Relaxed structures from a DFT study of interstitial H in amorphous In-Ga-Zn oxide (In:Ga:Zn = 4:1:1)

They can include metastable forms and reference structures, such as a clean host or a free molecule. Learned potentials proposed many of the starting structures, and made any amorphous part.

A periodic cell (Ga12HIn48O102Zn12, charge +1), relaxed in r2SCAN:
175
Lattice="13.1759 0 0 0 13.1759 0 0 0 13.1759" pbc="T T T"
In 10.657 12.479 0.07
O 1.596 6.775 0.202
O 2.583 1.474 0.342
O 1.023 9.523 0.277
O 4.004 11.275 0.314
O 6.267 8.793 0.485
O 9.145 5.703 0.628
In 7.573 7.098 0.614
O 5.106 0.707 0.774
O 11.707 1.053 0.775
O 11.81 10.882 0.769
O 1.195 12.529 0.971
O 12.089 5.103 1.089
O 8.927 8.777 1.053
O 6.567 11.421 1.077
O 7.983 1.219 1.169
O 0.93 3.133 1.277
In 10.9 9.003 1.335
Ga 0.382 10.967 1.284
O 12.603 7.838 1.434
O 9.237 11.843 1.408
O 4.124 6.268 1.533
O 3.453 8.812 1.479
In 3.244 12.851 1.502
O 4.309 3.353 1.574
H 4.046 7.242 1.708
In 5.14 10.003 1.878
In 6.095 2.231 1.961
Ga 2.601 2.635 1.958
In 1.58 8.242 2.098
Zn 7.452 12.68 2.168
In 12.363 3.283 2.385
Zn 9.188 2.018 2.479
Ga 12.33 6.284 2.604
In 9.123 5.179 2.681
O 7.352 6.419 2.671
O 7.657 3.396 2.798
O 10.377 3.441 2.917
O 0.946 10.296 2.98
O 2.935 1.098 3.076
In 4.24 4.945 3.108
O 10.566 6.79 3.054
O 4.084 11.6 3.144
O 0.917 6.682 3.175
O 10.956 9.8 3.363
In 9.996 11.679 3.353
O 6.33 0.767 3.544
O 2.42 3.81 3.493
O 12.996 1.808 3.686
O 5.705 8.902 3.684
O 9.807 0.67 3.756
O 12.48 4.823 3.947
O 7.967 11.618 3.92
Ga 7.051 7.6 4.003
Zn 2.707 10.676 4.18
O 11.792 12.19 4.366
Ga 11.656 0.843 4.483
O 8.331 8.829 4.489
O 5.33 4.029 4.571
In 1.368 5.319 4.623
In 10.274 8.181 4.571
In 12.706 10.318 4.571
In 4.599 13.116 4.64
In 1.917 2.012 4.708
In 7.3 3.58 4.847
O 3.649 6.188 4.777
O 2.502 8.9 4.834
O 9.069 4.83 4.936
Zn 4.262 8.101 4.94
In 7.905 0.26 5.048
Zn 10.903 3.98 5.001
In 6.913 10.288 5.233
O 12.29 8.322 5.3
O 3.791 1.537 5.73
O 6.737 6.862 5.711
O 3.174 11.74 5.833
O 11.203 1.968 5.942
O 6.194 12.303 5.911
O 0.696 0.866 5.993
O 1.382 3.657 6.017
O 7.96 2.042 6.065
O 5.22 9.414 6.25
In 4.845 5.187 6.338
O 1.093 6.444 6.436
O 0.44 10.633 6.447
O 10.01 7.231 6.517
O 9.246 12.662 6.457
In 1.506 8.589 6.61
O 11.874 4.495 6.726
In 8.386 5.776 6.738
In 12.19 6.807 6.757
O 6.746 4.401 6.883
In 13.062 2.557 6.992
In 1.609 12.537 6.982
O 7.871 9.722 7.235
O 10.406 10.047 7.181
Zn 4.003 10.527 7.276
Ga 3.932 1.996 7.514
Zn 1.827 4.893 7.536
In 6.261 8.09 7.538
In 10.286 0.949 7.582
O 4.568 6.842 7.561
Ga 9.356 8.571 7.705
Ga 9.078 11.322 7.703
O 3.727 3.861 7.766
Zn 12.177 10.094 7.812
Zn 6.074 12.743 7.804
In 7.429 2.777 7.978
O 9.226 4.364 8.116
O 5.689 1.48 8.22
O 0.052 8.449 8.192
O 2.785 0.805 8.314
O 2.756 9.199 8.254
Ga 11.034 4.627 8.366
O 8.015 7.143 8.408
O 12.271 1.233 8.506
O 11.677 6.293 8.721
O 4.687 11.668 8.711
O 1.129 3.524 8.932
O 1.093 11.931 8.888
O 7.632 11.912 8.892
O 10.362 12.313 8.867
O 8.934 1.636 9.038
O 2.024 6.118 9.177
In 3.714 7.513 9.357
O 9.88 8.537 9.515
O 5.617 8.745 9.471
Zn 6.162 10.683 9.614
In 1.212 9.927 9.671
O 11.277 3.52 9.783
In 0.151 6.806 9.809
O 12.267 10.559 9.925
In 3.022 12.642 9.91
In 12.359 12.675 9.861
O 7.152 3.453 10.027
In 2.987 4.258 9.954
Zn 5.787 1.519 10.207
In 13.061 2.469 10.171
Ga 8.762 7.188 10.172
In 9.232 3.611 10.266
In 8.925 12.944 10.344
O 4.404 5.77 10.461
O 4.53 3.015 10.709
O 9.521 5.667 10.853
O 2.563 10.889 10.928
O 0.586 0.622 11.035
O 0.821 8.356 10.995
In 10.731 9.674 10.997
O 4.458 0.35 11.182
In 5.997 4.596 11.288
O 10.803 0.322 11.366
O 7.255 0.567 11.448
O 6.426 10.636 11.535
O 7.984 8.014 11.6
O 3.792 8.149 11.582
In 5.917 8.398 11.582
O 12.694 6.059 11.729
O 9.456 11.13 11.804
O 2.564 4.409 12.096
O 9.296 2.799 12.185
O 12.784 2.982 12.165
Zn 11.031 2.123 12.45
O 11.312 8.244 12.393
O 5.975 6.259 12.52
In 5.61 12.33 12.516
Ga 7.762 1.925 12.647
In 4.245 2.205 12.597
In 10.754 6.013 12.579
In 3.597 6.258 12.622
In 2.912 9.748 12.618
Ga 0.13 7.863 12.694
O 6.304 3.043 12.851
In 0.677 4.744 13.008
In 0.537 1.153 13.139
In 7.971 10.262 13.168

A periodic cell (Ga12HIn48O102Zn12, charge +1), relaxed in HSE06:
175
Lattice="13.1759 0 0 0 13.1759 0 0 0 13.1759" pbc="T T T"
In 10.662 12.462 0.056
O 1.587 6.8 0.211
O 2.576 1.485 0.329
O 1.033 9.532 0.273
O 3.999 11.272 0.323
O 6.277 8.789 0.484
O 9.165 5.727 0.622
In 7.582 7.101 0.6
O 11.716 1.02 0.733
O 5.095 0.689 0.779
O 11.824 10.891 0.776
O 8.95 8.78 1.008
O 1.206 12.53 0.963
O 12.106 5.117 1.09
O 6.565 11.406 1.077
O 7.964 1.227 1.172
O 0.92 3.137 1.277
In 10.908 9.03 1.315
Ga 0.396 10.971 1.289
O 12.589 7.85 1.425
O 9.241 11.843 1.396
O 3.451 8.814 1.487
In 3.237 12.853 1.511
O 4.311 3.331 1.614
O 4.093 6.254 1.567
H 4.043 7.222 1.747
In 5.139 9.989 1.877
In 6.092 2.218 1.969
Ga 2.588 2.634 1.953
In 1.576 8.223 2.06
Zn 7.445 12.675 2.165
In 12.375 3.308 2.401
Zn 9.17 2.038 2.483
Ga 12.332 6.299 2.599
In 9.121 5.188 2.667
O 7.384 6.447 2.659
O 7.641 3.397 2.806
O 10.377 3.462 2.893
O 0.94 10.29 2.985
O 2.89 1.105 3.062
In 4.218 4.926 3.132
O 10.573 6.766 3.082
O 4.071 11.61 3.148
O 0.904 6.714 3.197
O 10.945 9.792 3.35
In 9.973 11.658 3.336
O 6.319 0.751 3.543
O 2.398 3.812 3.504
O 9.77 0.659 3.733
O 12.944 1.825 3.707
O 5.712 8.901 3.682
O 12.491 4.834 3.942
O 7.967 11.615 3.932
Ga 7.063 7.61 4
Zn 2.7 10.671 4.189
O 11.755 12.179 4.341
Ga 11.598 0.831 4.439
O 8.343 8.836 4.489
O 5.338 4.056 4.584
In 1.36 5.332 4.633
In 10.274 8.175 4.562
In 12.692 10.321 4.557
In 1.944 2.017 4.717
In 4.61 13.09 4.655
In 7.295 3.592 4.848
O 3.64 6.169 4.797
O 9.052 4.837 4.932
O 2.529 8.911 4.892
In 7.898 0.26 5.048
Zn 10.892 4.027 4.974
Zn 4.273 8.086 4.953
In 6.933 10.282 5.247
O 12.261 8.346 5.314
O 3.808 1.522 5.722
O 6.764 6.878 5.708
O 3.18 11.737 5.846
O 11.16 1.915 5.927
O 6.201 12.295 5.912
O 0.739 0.858 5.978
O 1.349 3.643 6.026
O 7.906 2.042 6.054
O 5.254 9.406 6.255
In 4.839 5.172 6.357
O 1.071 6.438 6.441
O 0.436 10.642 6.421
O 10.015 7.238 6.523
O 9.22 12.674 6.473
In 1.507 8.586 6.626
O 11.851 4.462 6.716
In 8.387 5.784 6.735
In 12.189 6.833 6.766
In 12.995 2.519 6.89
O 6.753 4.414 6.885
In 1.619 12.535 6.981
O 7.881 9.724 7.24
O 10.404 10.056 7.221
Zn 4.013 10.507 7.265
Ga 3.943 1.988 7.509
In 6.275 8.082 7.54
In 10.274 0.948 7.589
Zn 1.802 4.855 7.562
O 4.595 6.838 7.559
O 3.73 3.847 7.745
Ga 9.359 8.573 7.713
Ga 9.083 11.329 7.709
Zn 12.193 10.112 7.793
Zn 6.096 12.743 7.809
In 7.425 2.793 7.976
O 9.223 4.39 8.123
O 5.701 1.483 8.229
O 0.052 8.459 8.184
O 2.828 0.768 8.305
O 2.755 9.191 8.263
Ga 11.034 4.621 8.36
O 8.025 7.148 8.402
O 12.282 1.259 8.475
O 11.732 6.264 8.708
O 4.721 11.641 8.704
O 1.105 11.928 8.879
O 7.654 11.905 8.907
O 10.37 12.344 8.863
O 8.92 1.651 9.02
O 1.2 3.561 9.042
O 2.041 6.145 9.173
In 3.733 7.502 9.347
O 9.879 8.528 9.525
O 5.625 8.725 9.478
Zn 6.189 10.662 9.621
In 1.214 9.937 9.672
O 11.263 3.503 9.767
In 0.177 6.808 9.81
In 12.357 12.688 9.845
O 12.271 10.581 9.922
In 3.087 12.6 9.876
O 7.15 3.483 10.031
In 2.99 4.283 9.997
Zn 5.793 1.535 10.215
In 13.061 2.485 10.151
Ga 8.764 7.175 10.167
In 9.226 3.626 10.268
In 8.926 12.961 10.338
O 4.417 5.773 10.46
O 4.516 3.017 10.744
O 9.55 5.671 10.851
O 2.574 10.888 10.92
O 0.52 0.638 11.03
O 0.803 8.373 10.984
In 10.746 9.676 10.978
O 4.475 0.33 11.178
In 5.979 4.588 11.308
O 10.771 0.302 11.361
O 7.265 0.57 11.447
O 6.426 10.629 11.548
O 7.949 7.963 11.587
O 3.796 8.15 11.599
In 5.91 8.386 11.59
O 12.701 6.074 11.73
O 9.466 11.1 11.806
O 2.562 4.473 12.12
O 9.293 2.788 12.168
O 12.79 2.99 12.15
Zn 11.038 2.108 12.423
O 11.323 8.259 12.379
O 5.953 6.24 12.547
In 5.602 12.312 12.526
Ga 7.762 1.923 12.647
In 4.259 2.162 12.603
In 10.766 6.036 12.574
In 2.915 9.756 12.617
In 3.597 6.278 12.652
Ga 0.127 7.872 12.684
O 6.293 3.024 12.852
In 0.669 4.745 13.002
In 0.533 1.151 13.124
In 7.971 10.264 13.165

A periodic cell (Ga12In48O102Zn12), relaxed in r2SCAN:
174
Lattice="13.1759 0 0 0 13.1759 0 0 0 13.1759" pbc="T T T"
In 7.97 10.339 0.041
O 1.548 6.645 0.131
In 10.713 12.54 0.164
O 4.039 11.36 0.3
O 2.647 1.471 0.391
O 6.276 8.858 0.531
O 0.916 9.317 0.452
In 7.565 7.17 0.6
O 9.117 5.773 0.655
O 5.129 0.757 0.772
O 11.806 1.166 0.77
O 11.889 10.955 0.8
O 1.287 12.438 0.87
O 12.052 4.797 0.963
O 8.962 8.816 1.026
O 12.127 7.356 1.096
In 10.971 9.073 1.112
O 6.576 11.483 1.133
O 8.004 1.252 1.165
O 0.916 3.034 1.282
Ga 0.464 10.907 1.391
O 9.233 11.833 1.403
O 4.327 3.397 1.537
O 3.794 6.402 1.644
O 3.286 9.267 1.624
In 3.288 12.888 1.557
In 2.107 7.688 1.941
In 5.159 10.064 1.929
In 6.047 2.2 1.973
Ga 2.607 2.676 1.985
In 12.206 2.984 2.195
Zn 7.442 12.755 2.228
Ga 12.321 6.039 2.459
Zn 9.07 2.07 2.553
In 8.878 5.13 2.624
O 7.193 6.451 2.647
O 7.509 3.411 2.841
O 10.264 3.501 2.857
In 4.351 5.065 3.038
O 3.075 1.21 3.146
O 0.742 6.813 3.132
O 10.986 9.611 3.213
O 0.885 10.684 3.166
O 4.1 11.64 3.191
In 9.785 11.332 3.341
O 10.644 6.34 3.362
O 2.52 3.92 3.462
O 6.338 0.749 3.585
O 9.476 0.576 3.716
O 12.453 1.703 3.793
O 12.693 4.565 3.755
O 5.711 8.95 3.75
Ga 7.019 7.602 4.034
O 7.839 11.533 3.967
Zn 2.603 10.757 4.17
O 8.374 8.79 4.448
Ga 11.151 0.646 4.528
In 10.293 8.056 4.495
O 11.404 12.013 4.462
O 5.201 4.045 4.6
Zn 10.8 4.576 4.597
In 1.461 5.489 4.557
In 12.633 10.33 4.598
In 4.644 13.027 4.72
O 3.643 6.27 4.774
In 2.651 2.345 4.93
In 7.16 3.515 4.917
O 8.833 4.882 4.88
O 2.488 8.978 4.892
Zn 4.233 8.179 4.99
In 7.866 0.196 5.161
O 12.222 8.367 5.323
In 6.864 10.224 5.303
In 12.881 2.718 5.646
O 6.686 6.896 5.744
O 1.126 1.143 5.788
O 4.271 1.562 5.915
O 1.475 3.841 5.946
O 3.125 11.828 5.881
O 6.194 12.236 6.01
O 11.109 1.671 6.078
O 7.839 2.01 6.109
O 11.771 4.519 6.343
O 5.164 9.429 6.34
In 4.818 5.237 6.384
O 1.071 6.496 6.412
O 9.986 7.193 6.513
O 0.373 10.709 6.467
In 1.484 8.639 6.635
O 9.218 12.681 6.598
In 8.334 5.758 6.756
In 12.182 6.877 6.779
O 6.704 4.385 6.929
In 1.54 12.751 7.008
O 7.838 9.669 7.249
O 10.366 10.032 7.214
Zn 3.928 10.613 7.308
Zn 1.73 4.879 7.595
In 6.234 8.101 7.616
Ga 4.068 2.011 7.714
O 4.581 6.839 7.653
Ga 9.338 8.535 7.684
In 10.446 0.826 7.826
O 3.768 3.866 7.785
Zn 12.163 10.127 7.79
Ga 9.032 11.293 7.772
Zn 6.062 12.738 7.889
In 7.513 2.775 8.04
O 9.28 4.322 8.046
Ga 11.129 4.39 8.068
O 13.158 8.415 8.176
O 2.747 9.199 8.276
O 2.793 0.906 8.406
O 5.793 1.47 8.373
O 7.992 7.1 8.438
O 12.472 0.847 8.511
O 11.825 6.002 8.614
O 4.623 11.709 8.78
O 1.228 11.863 8.848
O 7.583 11.868 8.956
O 10.303 12.136 9.029
O 8.974 1.58 9.134
O 1.275 3.735 9.162
O 2.079 6.195 9.163
In 3.698 7.555 9.429
O 11.35 3.226 9.453
O 9.877 8.481 9.488
O 5.565 8.777 9.54
In 1.254 9.882 9.684
Zn 6.071 10.716 9.673
In 0.16 6.732 9.794
In 0.075 2.299 9.87
O 12.334 10.506 9.881
O 7.322 3.615 10.037
In 3.097 4.323 9.99
In 12.495 12.561 9.976
In 2.906 12.707 10.03
In 9.406 3.664 10.233
Ga 8.784 7.135 10.193
Zn 5.82 1.48 10.315
In 8.907 12.904 10.418
O 4.462 5.837 10.543
O 4.665 3.067 10.71
O 9.649 5.681 10.907
In 10.664 9.781 10.859
O 0.875 0.509 10.98
O 0.868 8.289 10.976
O 2.471 10.897 11.027
O 4.429 0.396 11.229
In 6.104 4.646 11.316
O 10.958 0.246 11.424
O 7.278 0.593 11.506
O 7.901 7.926 11.581
In 5.867 8.467 11.646
O 6.443 10.673 11.58
O 12.694 6.012 11.699
O 3.767 8.187 11.741
O 9.44 11.176 11.835
O 12.95 2.838 11.923
O 9.418 2.764 12.134
O 2.695 4.316 12.181
O 11.331 8.389 12.21
Zn 11.182 2.108 12.284
In 5.615 12.385 12.541
In 4.242 2.337 12.621
Ga 0.116 7.801 12.647
Ga 7.838 1.991 12.654
In 10.821 6.081 12.706
In 3.687 6.214 12.712
O 5.941 6.226 12.666
In 2.819 9.834 12.74
O 6.382 3.094 12.861
In 0.687 4.59 12.894
In 0.665 1.09 13.05

A periodic cell (Ga12In48O102Zn12), relaxed in HSE06:
174
Lattice="13.1759 0 0 0 13.1759 0 0 0 13.1759" pbc="T T T"
In 7.962 10.338 0.025
O 1.549 6.676 0.125
In 10.726 12.536 0.178
O 4.024 11.357 0.311
O 2.645 1.477 0.381
O 0.931 9.359 0.415
O 6.278 8.849 0.519
O 9.141 5.801 0.646
In 7.569 7.167 0.579
O 5.127 0.743 0.779
O 11.812 1.163 0.778
O 11.887 10.954 0.814
O 1.277 12.459 0.889
O 12.074 4.828 0.963
O 8.968 8.825 0.977
O 12.141 7.391 1.101
In 10.964 9.08 1.11
O 6.576 11.465 1.128
O 7.99 1.261 1.17
O 0.917 3.04 1.282
Ga 0.468 10.914 1.386
O 9.241 11.847 1.405
O 4.334 3.364 1.564
O 3.78 6.347 1.643
O 3.308 9.226 1.596
In 3.275 12.885 1.559
In 2.132 7.658 1.931
In 5.157 10.049 1.922
In 6.058 2.19 1.981
Ga 2.603 2.665 1.983
In 12.226 3.02 2.214
Zn 7.438 12.745 2.224
Ga 12.331 6.071 2.457
Zn 9.071 2.081 2.557
In 8.897 5.142 2.607
O 7.251 6.482 2.635
O 7.515 3.417 2.84
O 10.272 3.518 2.827
O 3.018 1.193 3.134
In 4.319 5.035 3.057
O 0.772 6.811 3.129
O 10.968 9.616 3.209
O 0.88 10.672 3.163
O 4.092 11.643 3.187
In 9.784 11.335 3.332
O 10.648 6.362 3.356
O 2.511 3.893 3.479
O 6.332 0.736 3.579
O 9.473 0.595 3.729
O 12.69 4.606 3.738
O 5.723 8.952 3.744
O 12.431 1.754 3.828
Ga 7.036 7.612 4.027
O 7.857 11.537 3.981
Zn 2.6 10.751 4.173
O 11.405 12.018 4.428
Ga 11.151 0.647 4.526
In 10.291 8.061 4.491
O 8.383 8.801 4.455
O 5.245 4.082 4.598
Zn 10.815 4.591 4.588
In 1.442 5.47 4.562
In 12.627 10.337 4.587
In 4.655 13.014 4.719
O 3.634 6.247 4.783
In 2.587 2.297 4.917
In 7.186 3.539 4.911
O 8.846 4.893 4.876
O 2.517 8.985 4.931
Zn 4.248 8.159 4.997
In 7.869 0.202 5.162
O 12.205 8.387 5.317
In 6.883 10.223 5.306
In 12.857 2.682 5.716
O 6.713 6.91 5.737
O 1.096 1.111 5.816
O 4.227 1.551 5.882
O 1.443 3.814 5.94
O 3.14 11.82 5.881
O 6.199 12.238 6
O 11.111 1.614 6.104
O 7.808 2.016 6.1
O 5.198 9.42 6.339
O 11.758 4.477 6.351
In 4.825 5.22 6.384
O 1.054 6.494 6.399
O 0.377 10.71 6.445
O 9.998 7.203 6.517
In 1.487 8.635 6.638
O 9.193 12.679 6.611
In 8.342 5.768 6.747
In 12.188 6.912 6.78
O 6.72 4.397 6.925
In 1.577 12.725 7.005
O 7.848 9.673 7.25
O 10.367 10.04 7.248
Zn 3.946 10.587 7.301
Zn 1.728 4.842 7.597
O 4.603 6.831 7.636
In 6.249 8.093 7.612
Ga 4.07 2.006 7.686
Ga 9.344 8.54 7.692
In 10.421 0.809 7.843
O 3.767 3.856 7.764
Zn 12.175 10.146 7.783
Ga 9.024 11.292 7.784
Zn 6.069 12.735 7.888
In 7.513 2.788 8.034
O 9.275 4.345 8.051
Ga 11.118 4.413 8.077
O 13.164 8.429 8.162
O 2.742 9.181 8.282
O 2.83 0.867 8.384
O 5.793 1.479 8.362
O 8.005 7.109 8.428
O 12.418 0.882 8.577
O 11.868 6.009 8.592
O 4.633 11.692 8.77
O 1.227 11.871 8.846
O 7.58 11.864 8.967
O 10.283 12.145 9.04
O 8.962 1.593 9.127
O 1.304 3.682 9.167
O 2.074 6.178 9.162
In 3.709 7.525 9.403
O 11.338 3.283 9.485
O 9.864 8.493 9.504
O 5.563 8.755 9.533
In 1.26 9.895 9.685
Zn 6.073 10.701 9.675
In 0.171 6.743 9.796
In 0.038 2.326 9.904
O 12.338 10.533 9.89
O 7.313 3.641 10.029
In 3.084 4.317 10.014
In 12.497 12.578 9.998
In 2.929 12.691 10.011
In 9.391 3.681 10.24
Ga 8.783 7.135 10.19
Zn 5.808 1.478 10.307
In 8.901 12.899 10.427
O 4.457 5.823 10.53
O 4.641 3.057 10.739
O 9.661 5.693 10.904
In 10.679 9.784 10.858
O 0.848 0.523 10.996
O 0.853 8.305 10.958
O 2.488 10.897 11.017
O 4.437 0.373 11.226
In 6.083 4.631 11.317
O 10.938 0.229 11.449
O 7.282 0.588 11.503
O 7.865 7.891 11.567
In 5.858 8.459 11.641
O 6.424 10.666 11.588
O 12.702 6.029 11.697
O 3.773 8.177 11.739
O 9.434 11.155 11.827
O 12.935 2.852 11.943
O 9.402 2.758 12.123
O 2.669 4.361 12.178
O 11.343 8.403 12.211
Zn 11.167 2.1 12.306
In 4.263 2.3 12.637
Ga 0.123 7.83 12.646
In 5.598 12.367 12.551
Ga 7.831 1.981 12.652
In 10.837 6.1 12.697
In 3.689 6.216 12.711
O 5.93 6.201 12.667
In 2.831 9.827 12.727
O 6.371 3.076 12.85
In 0.681 4.609 12.897
In 0.66 1.102 13.056

A periodic cell (Ga12HIn48O102Zn12, charge +1), relaxed in r2SCAN:
175
Lattice="13.1759 0 0 0 13.1759 0 0 0 13.1759" pbc="T T T"
In 7.975 10.441 0.096
O 1.644 6.622 0.198
In 10.762 12.49 0.213
O 2.605 1.498 0.374
O 3.971 11.136 0.454
O 6.258 8.909 0.631
O 9.17 5.893 0.68
In 7.605 7.259 0.676
O 1.219 9.295 0.674
O 12.006 10.871 0.676
O 5.045 0.758 0.777
O 11.819 1.144 0.757
O 12.054 4.848 0.917
O 1.299 12.424 0.873
O 12.292 7.422 1.103
In 10.998 9.037 1.071
O 7.937 1.301 1.155
O 8.954 8.953 1.178
O 6.549 11.564 1.181
O 0.902 3.086 1.295
O 9.246 11.809 1.432
O 4.305 3.464 1.513
Ga 0.496 10.908 1.48
In 3.253 12.913 1.586
O 3.912 6.542 1.676
In 6.002 2.221 1.975
Ga 2.595 2.727 1.96
In 2.172 7.745 1.994
In 5.139 10.108 2.043
In 12.171 2.987 2.161
Zn 7.528 12.824 2.274
Ga 12.373 6.06 2.436
Zn 8.991 2.208 2.501
In 8.902 5.197 2.636
O 7.29 6.575 2.716
O 7.438 3.527 2.812
O 10.251 3.567 2.815
O 3.384 9.149 2.92
O 3.042 1.269 3.106
In 4.332 5.128 3.061
O 11.106 9.485 3.144
O 0.778 6.86 3.208
O 4.102 11.75 3.2
O 10.708 6.337 3.348
O 0.858 10.711 3.267
In 9.495 10.817 3.294
O 2.544 3.965 3.457
O 6.268 0.845 3.616
O 9.239 0.74 3.673
O 12.294 1.631 3.709
O 12.693 4.557 3.675
O 5.916 9.072 3.804
O 7.715 11.583 3.971
Ga 7.189 7.741 4.094
Zn 2.62 10.696 4.158
O 11.058 11.923 4.195
Ga 10.941 0.55 4.355
O 8.586 8.956 4.41
In 1.351 5.373 4.538
In 10.427 8.003 4.522
O 5.202 4.151 4.623
Zn 10.821 4.56 4.608
Zn 4.165 8.318 4.638
In 12.512 10.514 4.649
In 4.615 13.076 4.739
O 3.606 6.383 4.802
In 2.61 2.316 4.891
In 7.158 3.574 4.907
O 8.845 4.927 4.888
H 1.535 8.488 4.881
In 7.812 0.263 5.165
O 12.268 8.511 5.37
O 2.222 8.931 5.408
In 6.773 10.341 5.383
O 1.108 1.057 5.64
In 12.776 2.501 5.618
O 6.801 7.041 5.79
O 4.245 1.618 5.91
O 1.371 3.697 5.88
O 3.064 11.793 5.852
O 11.029 1.449 5.984
O 7.78 2.08 6.14
O 6.132 12.312 6.053
O 11.762 4.289 6.312
O 5.029 9.454 6.295
In 4.785 5.297 6.383
O 1.031 6.262 6.474
O 13.089 11.266 6.473
O 10.032 7.221 6.551
O 9.077 12.682 6.634
In 8.355 5.8 6.778
In 12.292 7.176 6.894
In 1.405 12.718 6.929
O 6.668 4.486 6.955
In 2.287 7.76 7.187
O 7.77 9.696 7.239
O 10.324 10.032 7.284
Zn 3.882 10.689 7.32
Zn 1.588 4.595 7.558
O 4.365 6.967 7.612
In 6.162 8.164 7.583
Ga 4.051 2.049 7.704
Ga 9.289 8.545 7.699
In 10.386 0.816 7.789
O 3.692 3.922 7.768
Zn 12.164 10.223 7.778
Ga 9 11.299 7.804
Zn 6.09 12.793 7.931
O 9.302 4.38 8.047
Ga 11.161 4.449 8.029
In 7.489 2.846 8.057
O 0.179 8.489 8.243
O 2.717 1.026 8.393
O 5.765 1.525 8.389
O 12.425 0.949 8.512
O 7.944 7.153 8.461
O 2.919 9.253 8.502
O 11.951 6.04 8.555
O 4.621 11.768 8.788
O 1.213 11.911 8.82
O 7.573 11.875 9.011
O 10.293 12.181 9.027
O 8.973 1.629 9.135
O 2.147 6.419 9.114
O 1.235 3.902 9.303
O 11.384 3.365 9.488
O 9.878 8.478 9.497
O 5.662 8.774 9.6
In 1.217 9.932 9.616
In 3.815 7.653 9.703
Zn 6.043 10.759 9.707
In 0.22 6.8 9.84
In 0.048 2.357 9.883
O 12.311 10.533 9.893
In 12.459 12.604 9.933
O 7.345 3.696 10.031
In 3.147 4.38 9.962
In 2.867 12.806 9.963
In 9.43 3.688 10.218
Ga 8.762 7.173 10.219
Zn 5.792 1.449 10.331
In 8.918 12.939 10.444
O 4.5 5.851 10.582
O 4.674 3.081 10.686
O 9.645 5.711 10.901
In 10.656 9.774 10.877
O 2.443 11 10.944
O 0.855 0.542 10.951
O 0.951 8.399 11.109
O 4.389 0.381 11.263
In 6.148 4.654 11.359
O 10.945 0.234 11.452
O 7.253 0.603 11.498
O 6.398 10.705 11.628
O 12.779 6.053 11.706
O 7.978 8.004 11.662
In 5.954 8.529 11.741
O 12.927 2.845 11.942
O 3.843 8.21 11.863
O 9.443 11.177 11.854
O 9.399 2.784 12.131
O 2.727 4.331 12.171
O 11.299 8.332 12.207
Zn 11.151 2.088 12.289
In 2.739 9.875 12.54
Ga 7.814 2.001 12.633
In 4.204 2.353 12.594
In 5.529 12.36 12.612
In 10.836 6.087 12.65
O 5.998 6.267 12.688
Ga 0.213 7.738 12.712
In 3.757 6.169 12.79
O 6.344 3.093 12.853
In 0.707 4.569 12.887
In 0.646 1.074 13.026
